Relaxed surfaces of TiSi2O6 (C2/c)

Miller indices refer to the conventional cell with roughly a = 9.8 Å, b = 8.8 Å, c = 5.4 Å, beta = 110.1°. A slab's termination, or an adsorbate's site, needn't be the most stable one. Unless it was free, the lattice is the bulk crystal's, which may come from another functional.

A (100) slab (36 O, 12 Si and 6 Ti atoms), relaxed in r2SCAN+rVV10 with the first 24 atoms held:
54
Lattice="5.2949 0 0 0 8.7023 0 0 0 27.991" pbc="T T F"
O 0.682 3.737 11.636
O 3.329 4.965 11.636
O 4.364 0.06 11.857
O 2.953 2.255 11.853
O 0.305 6.448 11.853
O 1.717 8.642 11.857
Si 3.011 0.732 12.401
Si 0.363 7.97 12.401
Si 0.654 3.619 13.278
Si 3.301 5.083 13.278
O 0.712 2.097 13.826
O 4.595 4.291 13.822
O 1.948 4.411 13.822
O 3.359 6.606 13.826
O 2.983 0.614 14.044
O 0.336 8.088 14.044
Ti 1.324 0.935 15.091
Ti 3.971 7.767 15.091
O 4.959 0.614 16.138
O 2.312 8.088 16.138
O 1.936 2.097 16.355
O 3.347 4.291 16.36
O 0.699 4.411 16.36
O 4.583 6.606 16.355
O 4.017 4.046 6.861
O 1.369 4.657 6.861
O 2.083 2.164 7.19
O 4.73 6.538 7.19
Si 2.548 3.704 7.476
Si 5.196 4.998 7.476
O 0.326 0.158 7.95
O 2.973 8.544 7.95
Si 1.755 0.9 8.17
Si 4.403 7.802 8.17
O 2.745 3.968 9.086
O 0.097 4.734 9.086
O 1.615 1.592 9.642
O 4.262 7.11 9.642
Ti 2.036 3.095 10.544
Ti 4.684 5.608 10.544
Si 1.993 3.609 16.863
Si 4.64 5.094 16.863
Si 4.938 0.761 17.812
Si 2.29 7.942 17.812
O 3.584 0.056 18.337
O 0.937 8.646 18.337
O 4.98 2.241 18.466
O 1.965 3.648 18.494
O 4.612 5.054 18.494
O 2.333 6.461 18.466
Ti 0.02 3.722 19.584
Ti 2.668 4.98 19.584
O 3.877 3.959 20.596
O 1.229 4.743 20.596

A (110) slab (24 O, 8 Si and 4 Ti atoms), relaxed in r2SCAN+rVV10:
36
Lattice="5.2949 0 0 1.6302 6.2615 0 0 0 26.6435" pbc="T T F"
O 2.977 0.769 7.23
O 3.451 3.636 7.433
Ti 3.824 5.446 7.909
Si 3.157 2.163 8.114
O 2.276 6.157 8.445
O 1.756 2.253 8.958
O 4.408 1.935 9.138
Si 0.543 1.254 9.371
O 4.683 5.402 9.472
O 0.71 0.788 10.929
Si 4.626 4.765 10.96
O 3.286 3.88 11.076
O 5.938 3.853 11.101
Si 1.977 3.789 12.006
O 4.58 5.912 12.136
Ti 1.326 0.668 12.621
O 1.992 2.371 12.782
O 1.948 5.105 12.993
O 4.977 1.157 13.65
O 4.933 3.891 13.862
Ti 5.599 5.594 14.023
O 2.346 0.349 14.508
Si 4.948 2.472 14.637
O 0.987 2.408 15.542
O 3.64 2.382 15.567
Si 2.299 1.497 15.684
O 6.215 5.474 15.715
O 2.242 0.86 17.172
Si 6.382 5.008 17.272
O 2.517 4.326 17.506
O 5.169 4.009 17.685
O 4.649 0.105 18.198
Si 3.768 4.098 18.529
Ti 3.101 0.816 18.735
O 3.474 2.625 19.211
O 3.948 5.492 19.413

A (100) slab (36 O, 12 Si and 6 Ti atoms), relaxed in r2SCAN+rVV10:
54
Lattice="5.2949 0 0 0 8.7023 0 0 0 30.1724" pbc="T T F"
O 0.066 4.199 7.366
O 2.713 4.503 7.366
Si 1.415 4.042 8.233
Si 4.062 4.66 8.233
O 1.691 2.657 9.052
O 4.339 6.045 9.052
O 4.021 3.711 9.589
O 1.374 4.992 9.589
Ti 2.368 3.41 10.615
Ti 5.015 5.292 10.615
O 0.657 3.721 11.644
O 3.305 4.981 11.644
O 4.373 0.086 11.806
O 1.726 8.616 11.806
O 2.927 2.225 11.854
O 0.28 6.477 11.854
Si 3.007 0.704 12.38
Si 0.359 7.998 12.38
Si 0.634 3.618 13.284
Si 3.281 5.084 13.284
O 0.694 2.096 13.836
O 4.579 4.296 13.827
O 1.931 4.406 13.827
O 3.342 6.606 13.836
O 2.972 0.592 14.021
O 0.325 8.11 14.021
Ti 1.324 0.934 15.086
Ti 3.971 7.768 15.086
O 4.97 0.592 16.152
O 2.323 8.11 16.152
O 1.953 2.096 16.336
O 3.364 4.296 16.346
O 0.716 4.406 16.346
O 4.601 6.606 16.336
Si 2.014 3.618 16.889
Si 4.661 5.084 16.889
Si 4.935 0.704 17.793
Si 2.288 7.998 17.793
O 5.015 2.225 18.318
O 2.368 6.477 18.318
O 3.569 0.086 18.367
O 0.922 8.616 18.367
O 1.99 3.721 18.528
O 4.638 4.981 18.528
Ti 0.28 3.41 19.557
Ti 2.927 5.292 19.557
O 3.921 3.711 20.583
O 1.274 4.992 20.583
O 0.956 2.657 21.121
O 3.604 6.045 21.121
Si 1.233 4.042 21.939
Si 3.88 4.66 21.939
O 2.582 4.199 22.807
O 5.229 4.503 22.807

A (110) slab (36 O, 12 Si and 6 Ti atoms), relaxed in r2SCAN+rVV10 with the first 24 atoms held:
54
Lattice="5.2949 0 0 1.6302 6.2615 0 0 0 32.9014" pbc="T T F"
Ti 1.324 0.65 12.649
O 1.936 2.366 12.693
O 1.966 5.081 13.036
O 4.959 1.18 13.608
O 4.99 3.895 13.951
Ti 5.601 5.612 13.994
O 2.312 0.326 14.491
Si 4.932 2.443 14.664
O 3.578 2.367 15.526
O 0.931 2.284 15.612
Si 2.284 1.425 15.717
O 6.213 5.714 15.708
O 2.342 0.762 17.193
Si 6.271 5.05 17.184
O 2.33 4.192 17.29
O 4.977 4.109 17.376
Si 3.624 4.033 18.237
O 6.244 6.15 18.41
Ti 2.954 0.864 18.907
O 3.566 2.58 18.951
O 3.596 5.296 19.294
O 1.294 1.394 19.866
O 1.325 4.11 20.209
Ti 1.937 5.826 20.252
O 2.974 0.767 7.234
O 3.448 3.62 7.465
Ti 3.814 5.441 7.901
Si 3.158 2.144 8.143
O 2.262 6.142 8.429
O 1.763 2.215 9.002
O 4.413 1.913 9.161
Si 0.542 1.215 9.396
O 4.666 5.441 9.469
O 0.701 0.702 10.938
Si 4.632 4.796 10.949
O 3.306 3.895 11.086
O 5.957 3.908 11.069
Si 1.979 3.809 11.986
O 4.599 5.914 12.152
O 3.956 0.562 20.75
Si 1.281 2.666 20.915
O 2.598 2.567 21.833
O 5.249 2.58 21.815
Si 3.924 1.68 21.953
O 2.559 5.774 21.964
O 3.889 1.035 23.432
Si 2.718 5.261 23.506
O 4.142 4.563 23.741
O 1.497 4.261 23.899
O 0.998 0.334 24.472
Si 5.397 4.332 24.759
Ti 4.741 1.034 25
O 5.108 2.856 25.436
O 5.581 5.709 25.668
